Relaxed structures from a DFT study of these cases:
- tricarbonyl(2,3-dimethylbutadiene)ruthenium adsorbed on a full inhibitor layer of acetylacetone (enol) (bound by Hacac → C5H7O2* + ½ H2; 2.5 per nm²) on bare Ru(0001)
- the reaction Ru(dmbd)(CO)3 → C9H9O3Ru* + H* (by C-H scission; Ru(dmbd)(CO)3 = tricarbonyl(2,3-dimethylbutadiene)ruthenium) at a full inhibitor layer of acetylacetone (enol) (bound by Hacac → C5H7O2* + ½ H2; 2.5 per nm²) on bare Ru(0001)
- the reaction Ru(dmbd)(CO)3 → Ru(dmbd)(CO)2* + CO* (Ru(dmbd)(CO)3 = tricarbonyl(2,3-dimethylbutadiene)ruthenium) at a full inhibitor layer of acetylacetone (enol) (bound by Hacac → C5H7O2* + ½ H2; 2.5 per nm²) on bare Ru(0001)
- tricarbonyl(2,3-dimethylbutadiene)ruthenium adsorbed on a full inhibitor layer of acetylacetone (enol) (bound by Hacac → C5H7O2* + ½ H2; 2.5 per nm²), less one molecule per cell, on bare Ru(0001)
- the reaction Ru(dmbd)(CO)3 → C9H9O3Ru* + H* (by C-H scission; Ru(dmbd)(CO)3 = tricarbonyl(2,3-dimethylbutadiene)ruthenium) at a full inhibitor layer of acetylacetone (enol) (bound by Hacac → C5H7O2* + ½ H2; 2.5 per nm²), less one molecule per cell, on bare Ru(0001)
- the reaction Ru(dmbd)(CO)3 → Ru(dmbd)(CO)3* (between the inhibitors; Ru(dmbd)(CO)3 = tricarbonyl(2,3-dimethylbutadiene)ruthenium) at a full inhibitor layer of acetylacetone (enol) (bound by Hacac → C5H7O2* + ½ H2; 2.5 per nm²), less one molecule per cell, on bare Ru(0001)
- the reaction [C5H7O2]* + Ru(dmbd)(CO)3 → [C5H7O2]Ru(dmbd)(CO)2* + CO (Ru(dmbd)(CO)3 = tricarbonyl(2,3-dimethylbutadiene)ruthenium) at a full inhibitor layer of acetylacetone (enol) (bound by Hacac → C5H7O2* + ½ H2; 2.5 per nm²), less one molecule per cell, on bare Ru(0001)
- the reaction Ru(dmbd)(CO)3 → Ru(dmbd)(CO)2* + CO* (Ru(dmbd)(CO)3 = tricarbonyl(2,3-dimethylbutadiene)ruthenium) at a full inhibitor layer of acetylacetone (enol) (bound by Hacac → C5H7O2* + ½ H2; 2.5 per nm²), less one molecule per cell, on bare Ru(0001)

They can include metastable forms and reference structures, such as a clean host or a free molecule. Learned potentials proposed many of the starting structures, and made any amorphous part.

A slab (C29H38O11Ru101, net moment 0.7 μB), relaxed in r2SCAN+rVV10 with the first 50 atoms held:
179
Lattice="13.485 0 0 -6.7425 11.6784 0 0 0 30" pbc="T T F"
Ru 0 1.557 6
Ru 2.697 1.557 6
Ru 5.394 1.557 6
Ru 8.091 1.557 6
Ru 10.788 1.557 6
Ru -1.349 3.893 6
Ru 1.348 3.893 6
Ru 4.045 3.893 6
Ru 6.742 3.893 6
Ru 9.439 3.893 6
Ru -2.697 6.229 6
Ru 0 6.229 6
Ru 2.697 6.229 6
Ru 5.394 6.229 6
Ru 8.091 6.229 6
Ru -4.046 8.564 6
Ru -1.349 8.564 6
Ru 1.348 8.564 6
Ru 4.045 8.564 6
Ru 6.742 8.564 6
Ru -5.394 10.9 6
Ru -2.697 10.9 6
Ru 0 10.9 6
Ru 2.697 10.9 6
Ru 5.394 10.9 6
Ru 1.348 0.779 8.126
Ru 4.045 0.779 8.126
Ru 6.742 0.779 8.126
Ru 9.439 0.779 8.126
Ru 12.136 0.779 8.126
Ru 0 3.114 8.126
Ru 2.697 3.114 8.126
Ru 5.394 3.114 8.126
Ru 8.091 3.114 8.126
Ru 10.788 3.114 8.126
Ru -1.349 5.45 8.126
Ru 1.348 5.45 8.126
Ru 4.045 5.45 8.126
Ru 6.742 5.45 8.126
Ru 9.439 5.45 8.126
Ru -2.697 7.786 8.126
Ru 0 7.786 8.126
Ru 2.697 7.786 8.126
Ru 5.394 7.786 8.126
Ru 8.091 7.786 8.126
Ru -4.046 10.121 8.126
Ru -1.349 10.121 8.126
Ru 1.348 10.121 8.126
Ru 4.045 10.121 8.126
Ru 6.742 10.121 8.126
Ru 0 1.558 10.249
Ru 2.684 1.559 10.239
Ru 5.395 1.564 10.236
Ru 1.356 3.896 10.244
Ru -2.707 6.227 10.248
Ru 2.708 6.22 10.246
Ru 5.399 6.226 10.242
Ru -1.349 8.566 10.248
Ru 1.352 8.572 10.242
Ru -2.702 10.89 10.248
Ru 0.01 10.912 10.232
Ru 2.711 10.906 10.219
Ru 8.102 1.555 10.262
Ru 10.779 1.554 10.253
Ru -1.342 3.89 10.253
Ru 4.032 3.902 10.252
Ru 6.75 3.899 10.259
Ru 9.44 3.9 10.255
Ru 0.012 6.216 10.258
Ru 8.092 6.241 10.265
Ru -4.052 8.555 10.259
Ru 4.042 8.557 10.264
Ru 6.749 8.564 10.27
Ru -5.399 10.901 10.257
Ru 5.383 10.899 10.254
Ru 5.408 3.128 12.248
Ru -0.001 7.776 12.248
Ru 1.318 0.784 12.321
Ru 4.031 0.796 12.272
Ru 6.691 0.793 12.277
Ru 12.138 0.784 12.306
Ru -0.012 3.104 12.275
Ru 2.73 3.051 12.333
Ru 8.094 3.118 12.321
Ru 10.842 3.1 12.279
Ru -1.327 5.427 12.271
Ru 6.752 5.433 12.287
Ru 9.484 5.423 12.349
Ru -2.645 7.773 12.286
Ru 2.678 7.817 12.294
Ru 5.387 7.775 12.316
Ru -4.029 10.118 12.3
Ru -1.337 10.135 12.264
Ru 1.297 10.109 12.295
Ru 4.057 10.127 12.306
Ru 6.7 10.13 12.299
Ru 4.091 5.398 12.445
Ru 1.312 5.46 12.362
Ru 8.076 7.832 12.424
Ru 9.459 0.817 12.458
H 5.296 10.966 13.404
H 3.981 0.881 14.145
C 3.554 1.96 14.173
O 6.674 0.698 14.383
O 1.416 0.984 14.442
C 4.836 5.909 14.441
C 2.341 6.323 14.448
O 2.572 7.635 14.394
O -2.684 7.693 14.395
C 0.605 10.091 14.369
C 0.921 11.489 14.415
C 9.324 1.704 14.478
O 8.252 2.639 14.505
H 6.897 5.169 14.545
C 3.493 5.447 14.531
C 9.843 5.512 14.511
C 1.017 5.812 14.534
C -3.778 6.931 14.453
O 5.077 7.309 14.498
C -5.183 9.002 14.526
H -3.272 9.087 14.534
O -4.026 9.78 14.475
C 9.015 0.312 14.552
H 7.434 2.046 14.577
C 8.426 7.592 14.573
H 4.15 7.701 14.603
H -0.45 9.883 14.599
H 4.3 2.533 14.726
H 10.993 3.085 14.697
H -2.646 5.196 14.814
H 0.251 6.539 14.804
H 1.288 9.382 14.828
H 6.975 10.667 14.848
C 2.298 1.831 14.883
H 3.318 4.466 14.945
H 0.897 4.835 14.994
H 9.044 4.953 14.99
H 7.613 7.052 15.033
H 3.017 11.321 14.966
C 5.94 5.135 15.096
C 10.527 2.224 15.195
H 5.672 4.082 15.18
H 11.28 1.444 15.269
H 6.32 9.064 15.29
C 7.207 9.69 15.267
H 0.253 1.154 15.525
C 2.029 2.542 16.09
H 6.133 5.537 16.098
H 4.588 9.781 16.074
H 10.24 2.543 16.205
H 2.835 9.287 16.22
H 7.56 9.851 16.294
O -0.093 1.556 16.376
H 2.782 3.198 16.502
C 3.738 9.602 16.724
C 0.858 2.386 16.784
H 0.865 10.391 17.07
O 7.221 7.392 17.64
O 3.019 5.775 17.662
H -0.381 3.687 17.897
C 6.176 7.817 17.881
H 1.256 8.895 17.909
C 3.654 10.351 17.936
C 0.535 3.107 18.038
C 3.536 6.759 17.976
C 1.126 9.971 18.045
H 5.776 10.756 17.967
H 1.341 3.775 18.332
Ru 4.459 8.359 18.432
C 4.909 10.548 18.585
C 2.365 10.626 18.591
H 0.283 10.134 18.715
H 0.336 2.39 18.837
H 4.935 10.977 19.578
C 2.277 11.524 19.588
H 9.882 0.388 19.949
H 8.067 0.062 20.054
C 4.702 7.958 20.284
O 4.878 7.729 21.395

A slab (C29H38O11Ru101), relaxed in r2SCAN+rVV10 with the first 50 atoms held:
179
Lattice="13.485 0 0 -6.7425 11.6784 0 0 0 30" pbc="T T F"
Ru 0 1.557 6
Ru 2.697 1.557 6
Ru 5.394 1.557 6
Ru 8.091 1.557 6
Ru 10.788 1.557 6
Ru -1.349 3.893 6
Ru 1.348 3.893 6
Ru 4.045 3.893 6
Ru 6.742 3.893 6
Ru 9.439 3.893 6
Ru -2.697 6.229 6
Ru 0 6.229 6
Ru 2.697 6.229 6
Ru 5.394 6.229 6
Ru 8.091 6.229 6
Ru -4.046 8.564 6
Ru -1.349 8.564 6
Ru 1.348 8.564 6
Ru 4.045 8.564 6
Ru 6.742 8.564 6
Ru -5.394 10.9 6
Ru -2.697 10.9 6
Ru 0 10.9 6
Ru 2.697 10.9 6
Ru 5.394 10.9 6
Ru 1.348 0.779 8.126
Ru 4.045 0.779 8.126
Ru 6.742 0.779 8.126
Ru 9.439 0.779 8.126
Ru 12.136 0.779 8.126
Ru 0 3.114 8.126
Ru 2.697 3.114 8.126
Ru 5.394 3.114 8.126
Ru 8.091 3.114 8.126
Ru 10.788 3.114 8.126
Ru -1.349 5.45 8.126
Ru 1.348 5.45 8.126
Ru 4.045 5.45 8.126
Ru 6.742 5.45 8.126
Ru 9.439 5.45 8.126
Ru -2.697 7.786 8.126
Ru 0 7.786 8.126
Ru 2.697 7.786 8.126
Ru 5.394 7.786 8.126
Ru 8.091 7.786 8.126
Ru -4.046 10.121 8.126
Ru -1.349 10.121 8.126
Ru 1.348 10.121 8.126
Ru 4.045 10.121 8.126
Ru 6.742 10.121 8.126
Ru 2.682 1.555 10.239
Ru 5.399 1.561 10.238
Ru 1.358 3.894 10.246
Ru -2.707 6.227 10.25
Ru 2.71 6.22 10.247
Ru 5.397 6.227 10.239
Ru -1.348 8.565 10.249
Ru 1.352 8.572 10.246
Ru -2.7 10.889 10.241
Ru 0.013 10.911 10.237
Ru 2.715 10.904 10.226
Ru 0 1.553 10.25
Ru 8.103 1.552 10.261
Ru 10.785 1.55 10.254
Ru -1.343 3.892 10.253
Ru 4.033 3.899 10.252
Ru 6.75 3.896 10.258
Ru 9.441 3.897 10.257
Ru 0.011 6.216 10.258
Ru 8.093 6.241 10.262
Ru -4.052 8.554 10.256
Ru 4.043 8.558 10.27
Ru 6.744 8.566 10.278
Ru -5.402 10.903 10.26
Ru 5.382 10.901 10.252
Ru 1.308 0.786 12.33
Ru 4.038 0.789 12.272
Ru 6.702 0.782 12.284
Ru 12.139 0.77 12.283
Ru 2.732 3.044 12.333
Ru -0.011 3.105 12.274
Ru 5.411 3.121 12.25
Ru 8.091 3.114 12.319
Ru 10.844 3.104 12.28
Ru -1.328 5.431 12.272
Ru 6.75 5.43 12.28
Ru 9.476 5.428 12.349
Ru -2.65 7.779 12.294
Ru -0.007 7.779 12.253
Ru 2.674 7.811 12.302
Ru 5.376 7.78 12.321
Ru -4.026 10.121 12.288
Ru -1.346 10.131 12.259
Ru 1.305 10.104 12.313
Ru 4.064 10.134 12.287
Ru 6.682 10.141 12.306
Ru 1.313 5.455 12.356
Ru 8.071 7.819 12.414
Ru 9.489 0.809 12.475
Ru 4.096 5.392 12.452
H 4 0.823 14.137
C 3.587 1.912 14.174
O 6.735 0.663 14.391
C 4.845 5.888 14.438
O 2.571 7.596 14.41
O -2.76 7.736 14.407
C 0.756 10.078 14.438
C 1.009 11.482 14.441
O 1.423 0.986 14.458
C 9.359 1.741 14.465
O 8.258 2.643 14.504
H 6.91 5.159 14.541
C 3.506 5.413 14.539
C 9.77 5.552 14.515
C 1.026 5.763 14.527
C 2.349 6.28 14.452
C -3.855 6.973 14.459
O 5.062 7.294 14.51
C 8.212 9.037 14.452
H -3.36 9.134 14.54
O -4.116 9.82 14.454
H 6.677 10.608 14.452
C 9.09 0.342 14.572
H 7.458 2.02 14.572
H 11 3.171 14.628
C 8.346 7.63 14.569
H 4.118 7.665 14.584
H 4.345 2.475 14.72
H -0.276 9.813 14.686
H -2.721 5.235 14.823
H 0.258 6.488 14.784
C 2.336 1.808 14.887
H 3.337 4.422 14.933
H 1.502 9.426 14.882
H 0.899 4.783 14.981
H 8.971 4.989 14.988
H 7.526 7.092 15.018
H 3.107 11.376 15.001
C 5.958 5.128 15.098
C 7.054 9.758 15.06
H 11.331 1.557 15.244
C 10.556 2.313 15.154
H 5.697 4.074 15.193
H 6.234 9.074 15.256
H 0.27 1.222 15.528
H 7.394 10.223 15.993
C 2.098 2.526 16.1
H 6.155 5.543 16.095
H -1.475 6.698 16.115
H 10.272 2.662 16.155
O -0.072 1.65 16.373
H 2.885 3.141 16.512
H 0.456 8.037 16.609
O -2.042 10.247 16.595
C 0.918 2.433 16.785
C -1.605 6.428 17.156
H -2.084 5.469 17.313
C -2.265 9.369 17.296
H 1.422 6.854 17.468
C 0.623 7.593 17.591
H -0.209 3.887 17.834
O 8.053 7.109 17.756
C 0.614 3.19 18.025
C 9.12 7.443 18.013
C -0.62 6.914 18.082
H 0.981 8.37 18.264
H 1.479 3.754 18.368
Ru -2.569 7.896 18.484
H 0.284 2.509 18.812
H -2.505 5.252 19.233
C -0.934 6.765 19.465
C -2.197 6.144 19.766
C -2.923 9.05 19.963
H 0.5 8.17 20.29
C -0.042 7.266 20.561
H -2.505 6.163 20.805
H 0.696 6.497 20.812
O -3.12 9.715 20.877
H -0.62 7.466 21.463

A slab (C28H38O10Ru101), relaxed in r2SCAN+rVV10 with the first 50 atoms held:
177
Lattice="13.485 0 0 -6.7425 11.6784 0 0 0 30" pbc="T T F"
Ru 0 1.557 6
Ru 2.697 1.557 6
Ru 5.394 1.557 6
Ru 8.091 1.557 6
Ru 10.788 1.557 6
Ru -1.349 3.893 6
Ru 1.348 3.893 6
Ru 4.045 3.893 6
Ru 6.742 3.893 6
Ru 9.439 3.893 6
Ru -2.697 6.229 6
Ru 0 6.229 6
Ru 2.697 6.229 6
Ru 5.394 6.229 6
Ru 8.091 6.229 6
Ru -4.046 8.564 6
Ru -1.349 8.564 6
Ru 1.348 8.564 6
Ru 4.045 8.564 6
Ru 6.742 8.564 6
Ru -5.394 10.9 6
Ru -2.697 10.9 6
Ru 0 10.9 6
Ru 2.697 10.9 6
Ru 5.394 10.9 6
Ru 1.348 0.779 8.126
Ru 4.045 0.779 8.126
Ru 6.742 0.779 8.126
Ru 9.439 0.779 8.126
Ru 12.136 0.779 8.126
Ru 0 3.114 8.126
Ru 2.697 3.114 8.126
Ru 5.394 3.114 8.126
Ru 8.091 3.114 8.126
Ru 10.788 3.114 8.126
Ru -1.349 5.45 8.126
Ru 1.348 5.45 8.126
Ru 4.045 5.45 8.126
Ru 6.742 5.45 8.126
Ru 9.439 5.45 8.126
Ru -2.697 7.786 8.126
Ru 0 7.786 8.126
Ru 2.697 7.786 8.126
Ru 5.394 7.786 8.126
Ru 8.091 7.786 8.126
Ru -4.046 10.121 8.126
Ru -1.349 10.121 8.126
Ru 1.348 10.121 8.126
Ru 4.045 10.121 8.126
Ru 6.742 10.121 8.126
Ru 5.395 1.558 10.244
Ru -1.344 3.896 10.248
Ru 1.354 3.893 10.237
Ru 4.042 3.892 10.237
Ru 2.711 6.223 10.24
Ru 5.395 6.228 10.237
Ru 1.351 8.572 10.246
Ru 0.011 10.912 10.241
Ru 2.714 10.906 10.227
Ru 2.689 1.544 10.252
Ru 0 1.55 10.254
Ru 8.103 1.553 10.259
Ru 10.788 1.553 10.256
Ru 6.748 3.896 10.254
Ru 9.442 3.9 10.255
Ru -2.706 6.233 10.262
Ru 0.008 6.222 10.256
Ru 8.093 6.24 10.259
Ru -4.047 8.551 10.258
Ru -1.354 8.565 10.255
Ru 4.041 8.557 10.272
Ru 6.739 8.567 10.282
Ru -5.404 10.903 10.259
Ru -2.702 10.905 10.25
Ru 5.382 10.903 10.254
Ru 1.338 0.794 12.337
Ru 4.034 0.817 12.314
Ru 6.707 0.782 12.293
Ru 12.144 0.77 12.284
Ru -0.007 3.104 12.269
Ru 2.7 3.114 12.259
Ru 5.398 3.112 12.256
Ru 8.091 3.116 12.314
Ru 10.842 3.109 12.281
Ru -1.328 5.438 12.275
Ru 1.309 5.443 12.346
Ru 6.745 5.427 12.276
Ru -2.642 7.78 12.337
Ru -0.017 7.793 12.255
Ru 2.662 7.801 12.306
Ru 5.363 7.77 12.326
Ru -4.03 10.118 12.279
Ru -1.348 10.123 12.26
Ru 1.316 10.102 12.315
Ru 4.058 10.127 12.287
Ru 6.684 10.14 12.322
Ru 4.093 5.373 12.442
Ru 9.475 5.433 12.352
Ru 8.063 7.802 12.39
Ru 9.502 0.808 12.462
H 6.575 10.607 14.35
O 6.823 0.66 14.394
C 9.421 1.786 14.448
C 4.794 5.821 14.439
C 2.288 6.181 14.435
O 2.493 7.502 14.402
C 8.133 9.031 14.404
O -4.188 9.804 14.421
C 1.114 11.501 14.441
C 3.89 0.948 14.487
O 1.503 0.957 14.474
O 8.304 2.663 14.497
H 6.861 5.105 14.54
C 3.458 5.326 14.522
C 0.982 5.623 14.513
C 9.722 5.559 14.517
C -3.92 6.977 14.486
O 5.005 7.227 14.532
C 8.268 7.623 14.533
C 0.887 10.096 14.458
C 9.182 0.384 14.571
H 7.516 2.022 14.573
H 11.076 3.224 14.563
H 4.063 7.593 14.599
O -2.824 7.752 14.552
H -3.441 9.104 14.561
H -2.761 11.538 14.576
H -0.129 9.812 14.74
H 0.169 6.295 14.77
H 3.306 4.329 14.92
H 0.89 4.624 14.926
H -2.783 5.262 14.881
H 1.658 9.467 14.886
C 2.615 1.374 15
H 4.728 1.426 14.986
H 8.911 4.982 14.953
H 7.44 7.081 14.966
C 6.966 9.765 14.976
H 3.215 11.434 14.997
C 10.623 2.382 15.112
H 5.641 3.986 15.127
C 5.903 5.046 15.085
H 11.397 1.627 15.226
H 6.15 9.084 15.198
H 0.42 1.739 15.327
H 7.3 10.282 15.882
H 0.347 7.856 15.955
C 2.534 2.258 16.119
O 0.181 2.354 16.091
H 10.34 2.772 16.098
H 6.091 5.419 16.099
H 3.45 2.549 16.614
C 1.342 2.699 16.629
H -1.086 5.787 16.822
C 0.551 7.918 17.022
H 1.31 7.159 17.233
H 0.982 8.897 17.22
Ru -2.822 8.051 17.28
C -3.635 9.751 17.277
C 9.089 7.035 17.384
O -4.11 10.792 17.431
H 0.691 4.507 17.53
C -1.417 6.419 17.643
O 8.158 6.416 17.676
C 1.225 3.594 17.807
C -0.676 7.643 17.833
H -0.186 10.398 18.037
H 2.202 3.852 18.207
H -1.767 5.86 18.505
H 0.631 3.104 18.583
C -1.229 8.612 18.7
C -0.637 9.972 18.932
C -2.477 8.22 19.335
H -1.409 10.659 19.279
H 0.133 9.925 19.709
H -2.544 7.25 19.82
H -3.003 8.999 19.878

A slab (C24H31O9Ru101), relaxed in r2SCAN+rVV10 with the first 50 atoms held:
165
Lattice="13.485 0 0 -6.7425 11.6784 0 0 0 27.5" pbc="T T F"
Ru 0 1.557 6
Ru 2.697 1.557 6
Ru 5.394 1.557 6
Ru 8.091 1.557 6
Ru 10.788 1.557 6
Ru -1.349 3.893 6
Ru 1.348 3.893 6
Ru 4.045 3.893 6
Ru 6.742 3.893 6
Ru 9.439 3.893 6
Ru -2.697 6.229 6
Ru 0 6.229 6
Ru 2.697 6.229 6
Ru 5.394 6.229 6
Ru 8.091 6.229 6
Ru -4.046 8.564 6
Ru -1.349 8.564 6
Ru 1.348 8.564 6
Ru 4.045 8.564 6
Ru 6.742 8.564 6
Ru -5.394 10.9 6
Ru -2.697 10.9 6
Ru 0 10.9 6
Ru 2.697 10.9 6
Ru 5.394 10.9 6
Ru 1.348 0.779 8.126
Ru 4.045 0.779 8.126
Ru 6.742 0.779 8.126
Ru 9.439 0.779 8.126
Ru 12.136 0.779 8.126
Ru 0 3.114 8.126
Ru 2.697 3.114 8.126
Ru 5.394 3.114 8.126
Ru 8.091 3.114 8.126
Ru 10.788 3.114 8.126
Ru -1.349 5.45 8.126
Ru 1.348 5.45 8.126
Ru 4.045 5.45 8.126
Ru 6.742 5.45 8.126
Ru 9.439 5.45 8.126
Ru -2.697 7.786 8.126
Ru 0 7.786 8.126
Ru 2.697 7.786 8.126
Ru 5.394 7.786 8.126
Ru 8.091 7.786 8.126
Ru -4.046 10.121 8.126
Ru -1.349 10.121 8.126
Ru 1.348 10.121 8.126
Ru 4.045 10.121 8.126
Ru 6.742 10.121 8.126
Ru 0.007 1.545 10.233
Ru 2.672 1.573 10.236
Ru 5.405 1.563 10.25
Ru 8.1 1.557 10.243
Ru -1.355 3.908 10.222
Ru 4.034 3.883 10.247
Ru 6.742 3.891 10.242
Ru -2.711 6.225 10.247
Ru 2.707 6.221 10.248
Ru 5.395 6.225 10.238
Ru 1.347 8.573 10.238
Ru -2.703 10.897 10.249
Ru 2.708 10.896 10.24
Ru 5.396 10.905 10.245
Ru 10.806 1.547 10.258
Ru 1.369 3.9 10.251
Ru 9.432 3.896 10.252
Ru 0.011 6.225 10.256
Ru 8.089 6.235 10.251
Ru -4.056 8.554 10.255
Ru -1.347 8.575 10.267
Ru 4.047 8.563 10.263
Ru 6.741 8.562 10.277
Ru -5.4 10.921 10.258
Ru 0 10.902 10.258
Ru 1.368 0.775 12.349
Ru 6.8 0.8 12.315
Ru 9.468 0.769 12.27
Ru 0 3.107 12.277
Ru 2.7 3.055 12.338
Ru 5.416 3.106 12.279
Ru 8.082 3.117 12.273
Ru 10.779 3.084 12.287
Ru 6.751 5.402 12.274
Ru -1.331 5.468 12.261
Ru -2.664 7.755 12.289
Ru -0.005 7.785 12.26
Ru 2.677 7.829 12.29
Ru 5.373 7.771 12.322
Ru -4.069 10.114 12.295
Ru -1.348 10.126 12.312
Ru 1.36 10.148 12.329
Ru 4.058 10.154 12.283
Ru 6.7 10.161 12.304
Ru 4.066 0.811 12.353
Ru 12.182 0.831 12.382
Ru 4.082 5.378 12.431
Ru 9.461 5.4 12.358
Ru 1.31 5.476 12.364
Ru 8.049 7.82 12.421
C -1.343 2.341 14.005
H -0.535 3.14 14.128
C -2.406 11.641 14.072
H 11.155 2.926 14.152
O 7.119 0.83 14.408
C 4.772 5.847 14.438
C 2.303 6.348 14.434
O -2.765 7.607 14.396
O 2.593 7.649 14.382
O -4.17 9.629 14.433
H 6.823 5.12 14.541
C 3.414 5.421 14.526
C 9.814 5.407 14.529
C 0.945 5.927 14.507
C -3.841 6.82 14.459
O 5.039 7.24 14.497
C 8.167 8.843 14.455
H -3.393 8.968 14.541
C 1.193 10.255 14.476
O -1.773 10.708 14.527
C 8.337 7.443 14.565
H 4.103 7.646 14.568
H 0.312 9.613 14.633
H 6.803 10.528 14.609
Ru 2.855 1.274 14.7
H 0.235 6.721 14.744
H -2.668 5.105 14.828
H 10.141 1.058 14.927
H 3.204 4.431 14.908
H 9.025 4.831 15.005
H 0.738 4.992 15.016
H 7.533 6.875 15.004
H 2.013 9.765 15.003
H 0.984 3.055 15.114
H 5.596 3.99 15.078
C 5.859 5.043 15.074
C 7.034 9.569 15.107
C 0.894 11.551 15.09
C 12.232 1.461 15.172
H 6.146 8.95 15.164
H 7.223 2.094 15.402
H 4.306 11.344 15.498
C 10.969 0.756 15.575
C 1.056 2.219 15.804
C 3.875 2.249 15.895
C -0.147 1.442 15.998
C 2.691 0.027 16.085
H 6.028 5.369 16.108
H 7.356 9.84 16.119
O 7.474 2.445 16.304
C 7.926 0.131 16.461
H 10.691 0.989 16.607
H 1.49 2.525 16.754
O 4.437 2.776 16.759
C 7.848 1.386 17.006
O -3.989 11.013 17.003
H 1.542 10.997 17.075
H 6.034 11.368 17.159
C -0.251 0.672 17.29
H 0.719 0.538 17.76
H 12.6 1.217 18
C 8.208 1.703 18.41
H 8.998 2.459 18.424
H 8.542 0.818 18.945
H 7.344 2.135 18.92

A slab (C24H31O9Ru101), relaxed in r2SCAN+rVV10 with the first 50 atoms held:
165
Lattice="13.485 0 0 -6.7425 11.6784 0 0 0 27.5" pbc="T T F"
Ru 0 1.557 6
Ru 2.697 1.557 6
Ru 5.394 1.557 6
Ru 8.091 1.557 6
Ru 10.788 1.557 6
Ru -1.349 3.893 6
Ru 1.348 3.893 6
Ru 4.045 3.893 6
Ru 6.742 3.893 6
Ru 9.439 3.893 6
Ru -2.697 6.229 6
Ru 0 6.229 6
Ru 2.697 6.229 6
Ru 5.394 6.229 6
Ru 8.091 6.229 6
Ru -4.046 8.564 6
Ru -1.349 8.564 6
Ru 1.348 8.564 6
Ru 4.045 8.564 6
Ru 6.742 8.564 6
Ru -5.394 10.9 6
Ru -2.697 10.9 6
Ru 0 10.9 6
Ru 2.697 10.9 6
Ru 5.394 10.9 6
Ru 1.348 0.779 8.126
Ru 4.045 0.779 8.126
Ru 6.742 0.779 8.126
Ru 9.439 0.779 8.126
Ru 12.136 0.779 8.126
Ru 0 3.114 8.126
Ru 2.697 3.114 8.126
Ru 5.394 3.114 8.126
Ru 8.091 3.114 8.126
Ru 10.788 3.114 8.126
Ru -1.349 5.45 8.126
Ru 1.348 5.45 8.126
Ru 4.045 5.45 8.126
Ru 6.742 5.45 8.126
Ru 9.439 5.45 8.126
Ru -2.697 7.786 8.126
Ru 0 7.786 8.126
Ru 2.697 7.786 8.126
Ru 5.394 7.786 8.126
Ru 8.091 7.786 8.126
Ru -4.046 10.121 8.126
Ru -1.349 10.121 8.126
Ru 1.348 10.121 8.126
Ru 4.045 10.121 8.126
Ru 6.742 10.121 8.126
Ru 0.007 1.537 10.242
Ru 2.675 1.571 10.236
Ru 5.401 1.565 10.244
Ru 8.103 1.558 10.245
Ru -1.354 3.906 10.232
Ru 4.032 3.886 10.241
Ru 6.745 3.894 10.248
Ru -2.709 6.226 10.248
Ru 2.707 6.22 10.249
Ru 5.395 6.226 10.237
Ru 1.342 8.57 10.238
Ru -2.699 10.895 10.247
Ru 0 10.899 10.237
Ru 5.395 10.902 10.239
Ru 10.807 1.543 10.26
Ru 1.365 3.899 10.256
Ru 9.44 3.895 10.258
Ru 0.011 6.222 10.257
Ru 8.09 6.237 10.257
Ru -4.052 8.554 10.256
Ru -1.345 8.571 10.269
Ru 4.047 8.56 10.26
Ru 6.745 8.561 10.277
Ru -5.393 10.919 10.258
Ru 2.708 10.894 10.25
Ru 1.378 0.78 12.344
Ru 6.755 0.824 12.258
Ru 9.432 0.767 12.306
Ru -0.002 3.098 12.282
Ru 2.717 3.052 12.335
Ru 5.414 3.096 12.282
Ru 8.055 3.119 12.272
Ru 10.787 3.097 12.28
Ru 6.747 5.409 12.277
Ru -1.332 5.458 12.266
Ru -2.66 7.757 12.289
Ru -0.002 7.787 12.268
Ru 2.679 7.825 12.28
Ru 5.375 7.783 12.319
Ru -4.049 10.117 12.293
Ru -1.322 10.122 12.31
Ru 1.343 10.154 12.316
Ru 4.082 10.151 12.277
Ru 6.713 10.164 12.306
Ru 4.082 0.8 12.359
Ru 12.197 0.831 12.368
Ru 4.075 5.39 12.433
Ru 9.461 5.407 12.361
Ru 1.311 5.483 12.363
Ru 8.064 7.822 12.419
C 4.488 0.018 14.079
C 12.237 2.159 14.103
H -0.586 3.093 14.117
H 11.189 2.601 14.228
O 8.985 0.949 14.355
C 4.788 5.879 14.428
C 2.319 6.38 14.437
O -2.744 7.621 14.396
O 2.612 7.679 14.376
O -4.114 9.673 14.433
H 6.857 5.203 14.482
C 9.799 5.431 14.531
C 3.431 5.452 14.534
C 0.954 5.976 14.497
C -3.83 6.849 14.461
O 5.055 7.274 14.489
C 8.215 8.9 14.459
H -3.347 8.998 14.538
H 2.564 10.01 14.503
C 1.525 10.375 14.475
H 6.836 10.584 14.539
C 8.36 7.498 14.571
H 4.119 7.679 14.566
O -1.612 10.782 14.551
Ru 3.008 1.394 14.705
H 0.259 6.79 14.719
H 1.117 3.201 14.796
H -2.692 5.104 14.835
H 3.225 4.464 14.923
C 8.266 0.054 14.965
H 5.678 4.025 15.018
H 8.998 4.881 15.016
H 0.721 5.055 15.02
C 5.903 5.087 15.03
H 7.544 6.95 15.015
H 0.883 9.703 15.04
H 6.189 9.022 15.149
C 7.074 9.644 15.074
H 4.339 11.611 15.093
H 8.779 2.256 15.266
C 12.551 1.463 15.369
C 1.306 2.564 15.654
C 11.511 0.523 15.906
C 4.036 2.331 15.904
C 2.791 0.133 16.073
C 0.205 1.727 16.092
O 8.427 2.662 16.11
H 6.092 5.407 16.063
H 7.381 9.967 16.075
C 7.586 0.451 16.152
H 10.684 1.062 16.382
H 1.745 3.128 16.475
H 5.182 11.517 16.645
C 7.735 1.696 16.706
H 0.259 11.39 16.68
O 4.579 2.869 16.774
O -3.901 11.079 16.96
H 0.332 0.084 17.529
C 0.33 1.176 17.493
H 1.254 1.514 17.959
C 7.223 2.073 18.046
H 6.757 3.057 18.011
H -0.505 1.51 18.114
H 6.507 1.344 18.418
H 8.067 2.132 18.739
